Relaxed crystal structures

SbSI (P3m1), relaxed in r2SCAN+rVV10:
{"group": "P3m1", "cell": {"a": 4.036, "c": 6.562}, "sites": [["Sb", "1a", 0, 0, 0], ["S", "1c", "2/3", "1/3", 0.799], ["I", "1b", "1/3", "2/3", 0.3246]]}
